Relaxed structures from a DFT study of Mg on Ga's site at the perfect screw dislocation in GaAs (F-43m)

They can include metastable forms and reference structures, such as a clean host or a free molecule. Learned potentials proposed many of the starting structures, and made any amorphous part.

The defect in the dipole's cell (As288Ga287Mg, charge +1), relaxed in r2SCAN:
576
Lattice="21.2493 -19.6576 2.0034 20.655 19.6576 -2.0062 0 0 16.0337" pbc="T T T"
Ga 30.109 10.237 -0.963
As 13.842 9.345 -0.756
As 27.778 9.466 -0.755
Ga 13.836 6.892 -0.682
As 25.472 6.179 -0.567
Ga 16.156 10.177 -0.606
Ga 23.127 10.259 -0.574
As 16.155 12.631 -0.571
Ga 25.431 13.56 -0.596
As 18.512 6.122 -0.512
Ga 20.823 6.962 -0.493
As 20.812 9.419 -0.538
As 23.116 12.718 -0.514
Ga 18.461 13.476 -0.482
Ga 18.54 3.669 -0.363
As 18.439 15.931 -0.333
Ga 20.736 16.784 -0.302
Ga 40.716 0.395 0.023
As 20.662 19.235 -0.031
Ga 5.788 0.487 0.112
Ga 29.98 0.521 0.211
As 25.698 -3.658 0.381
Ga 14.12 -2.953 0.388
As 5.686 2.926 0.388
Ga 28.015 -2.816 0.456
Ga 35.938 3.635 0.487
Ga 8 3.701 0.622
As 11.851 -3.878 0.698
As 33.639 2.83 0.747
As 8.007 6.167 0.734
As 30.408 -6.937 0.826
Ga 11.81 -6.295 0.781
Ga 31.293 6.963 0.927
As 10.335 9.405 0.975
As 31.291 9.422 0.995
As 9.459 -6.964 1.124
Ga 10.327 6.945 1.06
Ga 32.715 -6.111 1.176
As 32.704 -3.621 1.246
As 28.946 6.253 1.221
Ga 12.664 10.185 1.197
As 12.724 2.786 1.329
Ga 28.96 3.828 1.297
Ga 26.62 10.28 1.291
As 15.016 6.091 1.367
Ga 24.308 6.995 1.445
As 17.326 9.376 1.415
As 24.3 9.453 1.414
As 26.617 12.743 1.361
Ga 14.983 13.451 1.418
Ga 7.04 -2.764 1.527
Ga 15.027 3.633 1.518
As 21.995 6.155 1.518
Ga 17.331 6.919 1.469
Ga 19.638 10.215 1.466
As 19.627 12.671 1.516
Ga 21.936 13.513 1.514
As 4.74 -3.637 1.582
Ga 35.042 -2.868 1.581
As 26.668 2.905 1.579
As 10.711 -0.565 1.663
As 19.713 2.85 1.677
Ga 22.017 3.698 1.663
As 21.902 15.968 1.675
As 34.933 -0.437 1.947
Ga 12.943 0.371 1.921
Ga 26.607 0.437 1.907
As 17.502 -0.45 2.024
As 24.339 -0.395 1.984
Ga 2.281 0.44 2.002
Ga 19.795 0.402 1.969
Ga 37.224 0.364 2.038
As 6.957 -0.328 2.095
As 20.001 -16.81 2.307
Ga 22.301 -15.954 2.314
As 22.199 -3.688 2.288
Ga 17.569 -2.903 2.279
Ga 24.501 -2.837 2.322
As 19.924 -6.982 2.45
Ga 22.234 -6.142 2.45
As 15.268 -3.748 2.409
As 37.173 2.817 2.414
Ga 4.53 3.734 2.409
As 22.282 -13.498 2.454
Ga 17.629 -12.733 2.507
Ga 24.593 -12.66 2.522
Ga 19.936 -9.44 2.502
Ga 15.279 -6.203 2.549
As 15.32 -13.559 2.619
As 17.625 -10.274 2.558
As 24.593 -10.2 2.551
As 26.913 -6.9 2.601
As 29.273 -3.62 2.593
Ga 10.61 -2.91 2.618
Ga 26.907 -9.356 2.678
As 9.172 3.017 2.723
Ga 12.967 -9.473 2.774
As 12.969 -7.022 2.783
Ga 29.245 -6.088 2.773
Ga 30.063 0.602 2.847
Ga 32.485 3.711 2.787
As 32.47 6.158 2.888
Ga 9.074 0.612 3.068
As 11.521 6.11 3.131
Ga 30.113 10.255 3.051
As 33.919 -7.02 3.177
Ga 8.289 -6.096 3.192
As 30.144 3.009 3.248
Ga 11.52 3.643 3.229
Ga 31.582 -2.897 3.325
Ga 13.838 6.919 3.328
Ga 27.789 7.012 3.277
As 13.831 9.38 3.253
As 27.785 9.468 3.271
As 8.313 -3.625 3.363
As 25.472 6.188 3.445
Ga 16.152 10.185 3.401
Ga 23.125 10.25 3.434
As 16.148 12.641 3.435
Ga 25.429 13.55 3.405
As 18.506 6.109 3.495
Ga 20.817 6.954 3.513
As 20.81 9.411 3.468
As 23.116 12.708 3.492
Ga 18.457 13.48 3.527
As 36.225 -3.756 3.554
Ga 3.545 -2.832 3.644
As 16.217 2.811 3.582
Ga 18.528 3.653 3.646
Ga 25.494 3.732 3.565
Ga 38.521 -2.904 3.689
As 23.188 2.889 3.686
As 18.431 15.936 3.679
Ga 20.73 16.789 3.712
As 27.937 -0.325 3.867
As 38.483 -0.452 3.966
As 3.387 -0.392 3.99
As 20.957 -0.421 3.997
Ga 16.261 0.372 3.969
Ga 23.234 0.439 3.968
Ga 40.762 0.402 4.01
As 20.65 19.239 4.002
As 13.934 -0.479 4.072
Ga 5.653 0.443 4.074
Ga 33.945 0.36 4.064
As 23.478 -16.769 4.294
Ga 18.819 -15.997 4.343
As 18.738 -3.722 4.297
Ga 21.038 -2.872 4.265
As 31.691 -0.557 4.291
Ga 18.763 -6.178 4.449
As 25.699 -3.633 4.384
Ga 14.076 -2.925 4.396
Ga 28.003 -2.762 4.433
As 5.706 2.911 4.398
As 18.805 -13.537 4.49
As 25.76 -13.47 4.532
Ga 21.114 -12.695 4.468
As 21.108 -10.236 4.508
Ga 23.422 -9.396 4.539
As 16.455 -7.014 4.54
As 23.415 -6.936 4.477
Ga 35.979 3.631 4.477
Ga 16.46 -9.469 4.579
Ga 25.731 -6.094 4.562
Ga 14.148 -12.746 4.667
Ga 28.073 -12.649 4.7
As 14.149 -10.295 4.732
As 28.076 -10.197 4.704
As 11.743 -3.658 4.685
As 33.676 2.785 4.673
Ga 7.993 3.836 4.681
As 30.414 -6.963 4.839
Ga 11.759 -6.143 4.783
As 7.985 6.258 4.757
Ga 30.403 -9.417 4.929
Ga 31.281 6.967 4.94
As 10.338 9.414 4.986
As 31.285 9.423 5.008
As 9.45 -6.939 5.143
Ga 10.331 6.957 5.067
Ga 32.767 -6.29 5.182
As 28.965 6.163 5.241
Ga 12.665 10.182 5.241
As 32.811 -3.875 5.251
Ga 28.97 3.692 5.338
Ga 26.607 10.29 5.299
As 12.717 2.735 5.368
As 15.01 6.073 5.371
As 17.326 9.367 5.416
As 24.294 9.449 5.425
As 26.6 12.743 5.374
Ga 14.984 13.44 5.437
Ga 7.061 -2.807 5.501
Ga 15.024 3.608 5.534
As 21.989 6.156 5.527
Ga 17.327 6.909 5.475
Ga 24.301 6.991 5.456
Ga 19.639 10.212 5.472
As 19.634 12.67 5.519
Ga 21.944 13.516 5.519
As 4.748 -3.654 5.581
Ga 35.082 -2.954 5.574
As 26.65 2.922 5.584
Ga 9.039 0.559 5.673
As 19.711 2.851 5.683
Ga 22.015 3.702 5.668
As 21.918 15.973 5.675
Ga 26.751 0.479 5.847
Ga 19.777 0.401 5.948
As 17.496 -0.458 5.973
As 35.145 -0.508 5.964
As 6.832 -0.386 6.024
As 24.441 -0.377 5.978
Ga 37.385 0.372 6.025
Ga 12.845 0.33 6.137
Ga 2.284 0.44 6.052
As 20.01 -16.806 6.31
Ga 22.308 -15.958 6.318
As 22.212 -3.678 6.302
Ga 17.559 -2.908 6.274
Ga 24.517 -2.822 6.336
As 15.26 -3.756 6.391
As 37.195 2.808 6.412
Ga 4.529 3.732 6.393
As 22.289 -13.501 6.461
Ga 17.63 -12.734 6.517
Ga 24.598 -12.66 6.532
Ga 19.938 -9.437 6.513
As 19.93 -6.977 6.463
Ga 15.276 -6.211 6.545
Ga 22.241 -6.136 6.46
As 15.318 -13.566 6.634
As 17.626 -10.274 6.571
As 24.591 -10.204 6.558
As 26.903 -6.925 6.603
As 29.227 -3.651 6.571
Ga 26.908 -9.382 6.681
As 12.959 -7.019 6.733
As 9.166 2.872 6.655
Ga 12.962 -9.474 6.752
Ga 29.224 -6.108 6.771
Ga 10.607 -3.012 6.832
Ga 32.446 3.636 6.798
As 31.647 -0.586 6.888
As 32.46 6.106 6.873
Ga 31.569 -3.012 7.137
As 10.692 -0.586 7.087
As 11.505 6.102 7.134
Ga 30.106 10.243 7.063
As 33.916 -7.026 7.25
Ga 8.268 -6.103 7.215
Ga 11.474 3.641 7.205
As 30.126 2.876 7.33
Ga 13.836 6.887 7.335
Ga 27.779 7.018 7.251
As 13.842 9.339 7.26
As 27.777 9.467 7.264
As 8.269 -3.646 7.405
Ga 16.158 10.166 7.406
Ga 23.126 10.259 7.443
As 16.161 12.617 7.436
Ga 25.431 13.559 7.422
As 18.511 6.122 7.506
As 25.47 6.18 7.451
Ga 20.822 6.962 7.524
As 20.812 9.419 7.479
As 23.116 12.717 7.504
Ga 18.465 13.47 7.532
As 36.221 -3.766 7.589
Ga 3.564 -2.825 7.645
As 16.24 2.818 7.598
Ga 25.492 3.723 7.599
Ga 38.517 -2.913 7.71
As 23.182 2.888 7.691
Ga 18.539 3.669 7.655
As 18.447 15.924 7.683
Ga 20.743 16.78 7.713
As 27.782 -0.394 7.947
Ga 33.801 0.319 7.866
Ga 23.233 0.436 7.938
As 38.459 -0.465 8.025
As 3.494 -0.381 8.005
As 20.935 -0.417 7.989
Ga 16.424 0.381 7.973
Ga 40.735 0.398 8.044
As 20.674 19.23 7.986
As 14.184 -0.501 8.059
Ga 5.794 0.486 8.128
As 23.474 -16.766 8.308
As 18.723 -3.717 8.302
Ga 21.025 -2.869 8.268
Ga 29.989 0.56 8.294
Ga 18.835 -15.993 8.35
As 25.7 -3.655 8.396
Ga 14.119 -2.952 8.406
As 5.685 2.925 8.406
As 18.809 -13.538 8.497
As 25.763 -13.469 8.544
Ga 21.117 -12.697 8.473
As 21.109 -10.24 8.516
Ga 23.421 -9.402 8.549
As 16.44 -7.012 8.549
As 23.412 -6.945 8.487
Ga 18.752 -6.176 8.456
Ga 28.016 -2.814 8.475
Ga 35.974 3.597 8.471
Ga 16.447 -9.473 8.588
Ga 25.726 -6.11 8.57
Ga 8 3.699 8.639
Ga 14.13 -12.749 8.673
Ga 28.07 -12.629 8.744
As 14.126 -10.283 8.738
As 28.076 -10.18 8.73
As 11.851 -3.877 8.717
As 33.667 2.726 8.651
As 30.404 -6.948 8.844
Ga 11.81 -6.293 8.802
As 8.006 6.164 8.751
Ga 30.409 -9.41 8.942
Ga 31.295 6.949 8.942
As 10.333 9.399 8.993
As 31.292 9.411 9.014
As 9.457 -6.96 9.147
Ga 10.326 6.94 9.077
Ga 32.716 -6.152 9.198
As 28.944 6.254 9.237
Ga 12.664 10.171 9.217
As 32.703 -3.673 9.278
As 12.723 2.787 9.347
Ga 28.963 3.832 9.309
Ga 26.618 10.281 9.309
As 15.015 6.091 9.385
As 17.324 9.376 9.434
As 24.298 9.453 9.433
As 26.616 12.743 9.38
Ga 14.988 13.426 9.423
Ga 7.04 -2.763 9.545
Ga 15.027 3.633 9.536
As 21.993 6.155 9.536
Ga 17.33 6.92 9.487
Ga 24.307 6.996 9.462
Ga 19.636 10.214 9.484
As 19.626 12.67 9.535
Ga 21.935 13.513 9.532
As 4.741 -3.637 9.6
Ga 35.037 -2.935 9.582
As 26.672 2.902 9.593
As 10.71 -0.564 9.682
As 19.713 2.851 9.694
Ga 22.017 3.698 9.68
As 21.901 15.967 9.694
As 34.891 -0.494 9.915
Ga 12.943 0.372 9.938
Ga 26.613 0.43 9.907
As 17.501 -0.451 10.041
As 24.342 -0.397 9.994
Ga 2.29 0.439 10.018
Ga 19.795 0.402 9.986
Ga 37.215 0.361 10.026
As 6.958 -0.328 10.114
As 20.006 -16.809 10.325
Ga 22.306 -15.954 10.332
As 22.197 -3.69 10.303
Ga 17.569 -2.904 10.297
Ga 24.5 -2.839 10.338
As 15.268 -3.749 10.427
As 37.161 2.803 10.431
Ga 4.529 3.732 10.428
As 22.282 -13.499 10.472
Ga 17.621 -12.75 10.524
Ga 24.592 -12.662 10.54
Ga 19.931 -9.447 10.519
As 19.921 -6.988 10.466
Ga 22.231 -6.146 10.466
As 15.307 -13.591 10.629
As 17.619 -10.288 10.574
As 24.591 -10.203 10.568
As 26.907 -6.908 10.618
Ga 15.279 -6.206 10.567
As 29.259 -3.636 10.607
Ga 10.609 -2.909 10.636
Ga 26.904 -9.362 10.696
As 9.172 3.016 10.741
Ga 12.966 -9.478 10.792
As 12.969 -7.026 10.801
Ga 29.238 -6.102 10.791
Ga 32.487 3.618 10.801
Ga 30.024 0.601 10.877
As 32.479 6.091 10.878
Ga 9.073 0.612 11.087
As 11.52 6.11 11.15
Ga 30.114 10.252 11.064
As 33.919 -7.039 11.2
Ga 8.287 -6.093 11.212
Ga 11.52 3.643 11.248
Ga 31.565 -2.935 11.336
As 30.13 3 11.269
Ga 13.838 6.919 11.348
Ga 27.787 7.011 11.294
As 13.83 9.379 11.275
As 27.785 9.467 11.287
As 8.312 -3.623 11.383
Ga 16.15 10.189 11.421
Ga 25.427 13.55 11.422
As 36.237 -3.791 11.549
As 18.504 6.111 11.514
As 25.471 6.185 11.461
Ga 20.816 6.955 11.53
As 20.809 9.412 11.486
Ga 23.123 10.251 11.452
As 16.143 12.644 11.456
As 23.114 12.708 11.51
Ga 18.453 13.482 11.544
As 16.216 2.811 11.6
Ga 25.497 3.729 11.58
Ga 38.524 -2.911 11.7
Ga 3.544 -2.832 11.662
As 23.19 2.888 11.702
Ga 18.528 3.655 11.664
As 18.424 15.938 11.698
Ga 20.723 16.79 11.729
As 27.915 -0.341 11.885
As 38.473 -0.459 11.96
As 3.388 -0.393 12.01
As 20.959 -0.423 12.012
Ga 16.261 0.372 11.986
Ga 23.237 0.437 11.981
Ga 40.754 0.397 12.013
As 20.637 19.239 12.014
As 13.934 -0.479 12.089
Ga 33.918 0.319 12.082
Ga 5.653 0.443 12.093
As 31.654 -0.59 12.243
As 23.476 -16.771 12.314
As 18.737 -3.725 12.314
Ga 21.037 -2.875 12.281
Ga 18.815 -16.009 12.361
As 25.692 -3.64 12.4
Ga 14.076 -2.925 12.412
As 5.706 2.911 12.416
As 18.797 -13.548 12.508
As 25.758 -13.472 12.55
Ga 21.107 -12.702 12.485
As 21.103 -10.242 12.525
As 23.409 -6.942 12.493
Ga 18.76 -6.182 12.465
Ga 27.999 -2.779 12.457
Ga 35.969 3.611 12.508
Ga 16.455 -9.48 12.595
Ga 23.417 -9.402 12.556
As 16.452 -7.022 12.556
Ga 25.724 -6.101 12.579
Ga 14.145 -12.77 12.68
Ga 28.071 -12.653 12.717
As 14.145 -10.314 12.746
As 28.073 -10.202 12.721
As 11.743 -3.659 12.701
As 33.673 2.747 12.714
Ga 7.993 3.837 12.699
Ga 11.758 -6.145 12.799
As 7.985 6.258 12.774
Ga 30.399 -9.424 12.946
As 30.406 -6.973 12.857
Ga 31.287 6.944 12.937
As 10.337 9.416 13.004
As 31.288 9.405 13.012
Ga 10.331 6.959 13.085
As 9.45 -6.941 13.159
Ga 32.758 -6.296 13.197
As 32.806 -3.888 13.263
As 28.965 6.161 13.256
Ga 12.663 10.191 13.26
Ga 26.607 10.29 13.315
As 12.717 2.736 13.385
Ga 28.971 3.694 13.368
As 15.011 6.074 13.39
As 17.324 9.373 13.436
As 24.294 9.448 13.441
As 26.6 12.743 13.39
Ga 7.059 -2.806 13.519
As 21.989 6.155 13.543
Ga 17.326 6.914 13.494
Ga 24.302 6.99 13.473
Ga 19.637 10.215 13.49
As 19.63 12.674 13.537
Ga 14.979 13.454 13.461
Ga 21.941 13.518 13.537
As 4.746 -3.653 13.6
Ga 35.097 -2.985 13.554
As 26.65 2.919 13.602
Ga 15.024 3.609 13.552
Ga 9.038 0.559 13.692
As 19.712 2.85 13.699
Ga 22.016 3.7 13.683
As 21.912 15.976 13.693
As 35.14 -0.595 13.926
Ga 26.743 0.476 13.868
As 17.498 -0.459 13.988
As 6.831 -0.385 14.043
As 24.436 -0.381 13.996
Ga 37.343 0.334 14.016
Ga 19.78 0.4 13.964
Ga 2.274 0.439 14.067
Ga 12.846 0.331 14.153
As 19.996 -16.814 14.333
Ga 22.297 -15.964 14.337
As 22.21 -3.681 14.319
Ga 17.56 -2.909 14.29
As 15.261 -3.758 14.407
Ga 24.515 -2.827 14.354
Ga 4.526 3.732 14.409
As 22.282 -13.507 14.478
Ga 17.622 -12.743 14.538
Ga 24.592 -12.666 14.548
Ga 19.934 -9.442 14.531
As 19.927 -6.982 14.48
Ga 22.239 -6.14 14.478
As 37.162 2.783 14.452
As 17.622 -10.281 14.588
As 24.584 -10.212 14.575
As 26.891 -6.937 14.62
Ga 15.276 -6.214 14.56
As 29.209 -3.676 14.585
As 15.312 -13.581 14.653
Ga 26.901 -9.391 14.698
As 12.959 -7.025 14.747
As 9.167 2.873 14.673
Ga 12.961 -9.481 14.764
Ga 29.209 -6.122 14.789
Ga 10.607 -3.012 14.847
As 31.58 -0.596 14.761
Ga 32.445 3.652 14.878
As 32.457 6.119 14.887
Ga 31.538 -2.985 15.119
As 10.692 -0.586 15.103
Ga 8.268 -6.104 15.23
Ga 11.475 3.643 15.222
As 11.506 6.104 15.152
As 33.912 -7.016 15.269
Ga 27.782 7.017 15.269
As 8.269 -3.646 15.421
As 30.121 2.871 15.357
As 36.207 -3.755 15.614
As 16.241 2.817 15.615
Ga 25.492 3.722 15.617
Ga 38.503 -2.907 15.729
Ga 3.559 -2.824 15.663
As 23.182 2.887 15.708
Mg 33.741 0.391 15.859
As 38.439 -0.46 16.038
As 3.487 -0.38 16.021
As 20.936 -0.418 16.006
As 27.753 -0.395 15.979
Ga 16.425 0.38 15.989
Ga 23.234 0.435 15.957
As 14.184 -0.502 16.075
As 23.47 -16.767 16.325
As 18.723 -3.717 16.319
Ga 21.026 -2.869 16.285
Ga 18.803 -16.009 16.375
As 18.802 -13.548 16.516
Ga 21.11 -12.704 16.49
As 21.105 -10.245 16.533
As 23.409 -6.948 16.504
Ga 18.752 -6.175 16.473
As 25.763 -13.469 16.561
Ga 16.447 -9.471 16.604
Ga 23.417 -9.405 16.566
As 16.441 -7.011 16.565
Ga 25.723 -6.112 16.587
Ga 14.131 -12.747 16.693
As 28.078 -10.177 16.746
Ga 28.07 -12.626 16.761
As 14.126 -10.281 16.753
Ga 30.411 -9.401 16.959
